Relaxed point defects in ScZr6N8 (Fm-3m)

Each is one defect in a periodic cell, named by the atoms that it adds and removes. Nearby atoms may have rearranged, and its site needn't be the most stable one. Unless it was free, the lattice is the bulk crystal's, which may come from another functional.

Au in place of one Sc atom (AuN48Sc5Zr36), relaxed in r2SCAN:
90
Lattice="9.078 -4.539 4.539 18.156 0 0 13.617 -4.539 18.156" pbc="T T T"
Au 0 0 0
N 2.535 0 0
N 6.892 0 0
Sc 9.078 0 0
N 11.264 0 0
N 15.621 0 0
Zr 4.539 -2.27 2.27
N 6.824 -2.28 2.28
Zr 9.078 -2.275 2.275
N 11.33 -2.28 2.28
Zr 13.617 -2.27 2.27
N 15.904 -2.259 2.259
Zr 18.156 -2.264 2.264
N 20.41 -2.259 2.259
N 9.078 -2.365 4.539
N 18.156 -2.352 4.526
Zr 6.728 -2.321 4.541
Zr 11.427 -2.316 4.54
Zr 15.873 -2.259 4.533
Zr 20.439 -2.263 4.534
N 13.64 -2.166 4.548
N 22.672 -2.169 4.544
N 18.156 -4.552 6.726
N 27.234 -4.539 6.713
Zr 11.428 -4.537 6.757
Zr 15.873 -4.544 6.815
Zr 20.439 -4.545 6.819
Zr 24.885 -4.538 6.762
N 6.811 -2.278 6.803
Zr 9.078 -2.28 6.798
N 11.345 -2.275 6.8
Zr 13.635 -2.25 6.824
N 15.9 -2.266 6.809
Zr 18.156 -2.276 6.802
N 20.412 -2.269 6.812
Zr 22.677 -2.254 6.828
N 13.64 -4.534 6.909
N 22.672 -4.53 6.912
N 11.435 -4.533 9.073
Sc 13.617 -4.532 9.085
N 15.799 -4.544 9.084
N 20.514 -4.543 9.085
Sc 22.695 -4.527 9.09
N 24.876 -4.532 9.074
Zr 6.809 -2.27 9.078
Zr 11.353 -2.277 9.07
N 13.62 -2.347 9.083
Zr 15.887 -2.27 9.078
N 22.692 -2.341 9.1
Zr 11.348 -4.539 11.348
N 13.614 -4.534 11.271
Zr 15.881 -4.547 11.34
Zr 20.426 -4.539 11.348
N 22.698 -4.517 11.276
N 18.153 -4.561 11.419
Zr 24.97 -4.531 11.355
N 27.237 -4.544 11.425
Zr 29.498 -6.801 13.625
N 18.159 -6.737 13.595
N 27.231 -6.732 13.612
Sc 18.156 -4.551 13.605
N 15.975 -4.546 13.621
N 20.337 -4.535 13.61
N 25.052 -4.534 13.611
Sc 27.234 -4.546 13.61
N 29.416 -4.545 13.622
N 18.179 -4.548 15.783
N 27.211 -4.544 15.786
Zr 18.174 -6.824 15.867
N 20.439 -6.809 15.883
Zr 22.695 -6.802 15.893
N 24.951 -6.812 15.886
Zr 27.216 -6.828 15.871
N 29.506 -6.803 15.895
Zr 31.773 -6.798 15.897
N 34.04 -6.8 15.892
Zr 15.966 -4.54 15.933
Zr 20.412 -4.533 15.876
Zr 24.978 -4.534 15.88
Zr 29.423 -4.541 15.938
N 13.617 -4.539 15.982
N 22.695 -4.526 15.969
N 27.211 -6.912 18.147
N 18.179 -6.909 18.151
Zr 20.412 -6.815 18.161
Zr 24.978 -6.819 18.162
Zr 29.424 -6.762 18.155
Zr 34.123 -6.757 18.154
N 22.695 -6.726 18.169
N 31.773 -6.713 18.156

Au in place of one Zr atom (AuN48Sc6Zr35), relaxed in r2SCAN:
90
Lattice="9.078 -4.539 4.539 18.156 0 0 13.617 -4.539 18.156" pbc="T T T"
Zr 4.539 -2.256 2.283
N 6.808 -2.268 2.283
N 11.354 -2.273 2.277
Zr 13.617 -2.263 2.276
N 15.88 -2.262 2.266
N 20.426 -2.256 2.271
N 9.081 -2.375 4.334
Sc 9.078 -4.534 4.544
N 18.153 -2.37 4.538
Zr 15.914 -2.27 4.532
Zr 20.401 -2.27 4.531
N 13.617 -2.176 4.541
N 22.697 -2.177 4.545
N 11.242 -4.525 4.553
N 25.07 -4.525 4.553
Zr 6.866 -2.26 4.558
Zr 11.286 -2.26 4.56
N 27.231 -4.744 6.703
N 18.159 -4.54 6.708
Zr 11.29 -4.52 6.818
Zr 15.911 -4.547 6.808
Zr 20.398 -4.546 6.808
Zr 25.026 -4.518 6.818
N 6.63 -2.272 6.811
Au 9.078 -2.27 6.809
N 11.526 -2.267 6.806
Zr 13.67 -2.269 6.808
N 15.896 -2.269 6.808
Zr 18.156 -2.27 6.809
N 20.416 -2.27 6.809
Zr 22.642 -2.27 6.809
N 13.615 -4.533 6.901
N 22.695 -4.537 6.902
N 11.408 -4.53 9.069
Sc 13.617 -4.539 9.078
N 15.826 -4.548 9.087
N 20.486 -4.548 9.087
Sc 22.695 -4.539 9.078
N 24.904 -4.53 9.069
N 13.615 -2.362 9.072
N 22.695 -2.363 9.076
Zr 6.87 -2.279 9.057
Zr 11.29 -2.279 9.059
Zr 15.944 -4.558 11.338
Zr 20.364 -4.56 11.338
N 13.619 -4.545 11.255
N 22.695 -4.541 11.254
Zr 24.992 -4.532 11.348
Zr 29.479 -4.531 11.348
N 27.231 -4.538 11.448
N 18.159 -4.334 11.453
Zr 24.989 -6.808 13.625
Zr 29.476 -6.808 13.624
N 27.237 -6.708 13.618
N 15.992 -4.553 13.603
N 20.32 -4.553 13.603
Sc 18.156 -4.544 13.612
N 25.053 -4.536 13.619
Sc 27.234 -4.529 13.627
N 29.415 -4.537 13.62
N 18.153 -6.703 13.822
N 18.152 -4.504 15.827
N 27.236 -4.511 15.812
Zr 18.158 -6.784 15.946
N 20.426 -6.81 15.873
Zr 22.695 -6.822 15.873
N 24.964 -6.822 15.885
N 29.51 -6.816 15.89
Zr 31.773 -6.815 15.88
N 34.036 -6.805 15.879
Zr 27.232 -6.749 15.911
N 13.621 -4.574 15.946
Zr 20.42 -4.553 15.888
Zr 15.887 -4.539 15.887
Zr 24.965 -4.539 15.887
Zr 29.509 -4.525 15.885
N 22.693 -4.567 15.961
Zr 24.97 -6.807 18.142
N 22.697 -6.734 18.129
N 31.769 -6.749 18.121
Sc 22.695 -4.549 18.146
N 18.154 -6.883 18.184
N 27.238 -6.868 18.191
Zr 20.426 -6.809 18.156
Zr 29.504 -6.809 18.156
Zr 34.037 -6.81 18.17
N 20.514 -4.541 18.153
N 24.876 -4.542 18.154
Zr 31.775 -6.868 20.401
Zr 22.693 -6.833 20.366

Au in place of one N atom (AuN47Sc6Zr36), relaxed in r2SCAN:
90
Lattice="9.078 -4.539 4.539 18.156 0 0 13.617 -4.539 18.156" pbc="T T T"
Au 3.379 -0.001 0.001
Sc 9.051 0 0
N 11.254 0 0
N 16.006 -0.003 0.003
Sc 18.102 0 0
N 6.784 -2.269 2.269
Zr 9.067 -2.253 2.253
N 11.322 -2.262 2.262
Zr 13.592 -2.26 2.26
N 15.861 -2.27 2.27
Zr 18.143 -2.287 2.287
N 20.4 -2.277 2.277
Zr 22.665 -2.278 2.278
N 15.946 -4.537 4.537
N 9.089 -2.369 4.537
N 18.142 -2.359 4.543
Zr 6.791 -2.261 4.535
Zr 15.888 -2.271 4.54
N 13.601 -2.172 4.538
N 22.689 -2.188 4.538
Zr 11.249 -2.051 4.543
Zr 20.418 -2.309 4.557
N 18.142 -4.538 6.719
N 27.245 -4.537 6.708
Zr 15.887 -4.543 6.812
Zr 20.419 -4.52 6.767
Zr 24.947 -4.538 6.813
N 6.799 -2.271 6.792
Zr 9.07 -2.25 6.824
N 11.323 -2.258 6.822
Zr 13.591 -2.261 6.817
N 15.871 -2.286 6.806
Zr 18.149 -2.274 6.808
N 20.422 -2.256 6.822
Zr 22.691 -2.268 6.81
N 13.602 -4.54 6.909
N 22.687 -4.541 6.887
Zr 11.25 -4.536 7.029
N 24.877 -4.558 9.055
N 11.419 -4.539 9.12
Sc 13.618 -4.538 9.089
N 15.794 -4.546 9.076
N 20.497 -4.5 9.074
Sc 22.69 -4.534 9.072
N 13.61 -2.352 9.076
N 22.688 -2.362 9.075
Zr 15.881 -2.277 9.073
Zr 24.967 -2.318 9.057
Zr 24.967 -4.561 11.298
N 13.611 -4.539 11.262
Zr 15.879 -4.544 11.342
N 22.687 -4.544 11.257
Zr 11.342 -4.534 11.355
N 18.149 -4.536 11.44
Zr 20.428 -4.518 11.396
N 27.227 -4.537 11.43
Zr 20.428 -6.759 13.639
Zr 29.496 -6.803 13.622
N 18.148 -6.718 13.622
N 27.228 -6.723 13.617
N 25.036 -4.581 13.617
Sc 27.235 -4.55 13.616
N 15.958 -4.535 13.578
Sc 18.151 -4.533 13.612
N 20.338 -4.516 13.636
N 29.411 -4.537 13.624
Zr 15.788 -4.543 15.668
N 18.14 -4.538 15.789
N 27.228 -4.538 15.805
Zr 18.13 -6.817 15.878
N 20.41 -6.806 15.903
Zr 22.688 -6.808 15.891
N 24.961 -6.822 15.873
Zr 27.23 -6.81 15.885
N 29.494 -6.792 15.888
Zr 31.765 -6.824 15.867
N 34.018 -6.822 15.875
Zr 24.957 -4.557 15.926
Zr 20.427 -4.54 15.888
Zr 29.486 -4.535 15.878
N 13.628 -4.537 15.986
N 22.681 -4.543 15.976
Zr 24.958 -6.767 18.137
Zr 33.945 -7.029 18.153
N 18.141 -6.909 18.157
N 27.226 -6.887 18.158
Zr 20.426 -6.812 18.16
Zr 29.486 -6.813 18.155
N 22.681 -6.719 18.155
N 31.784 -6.708 18.154
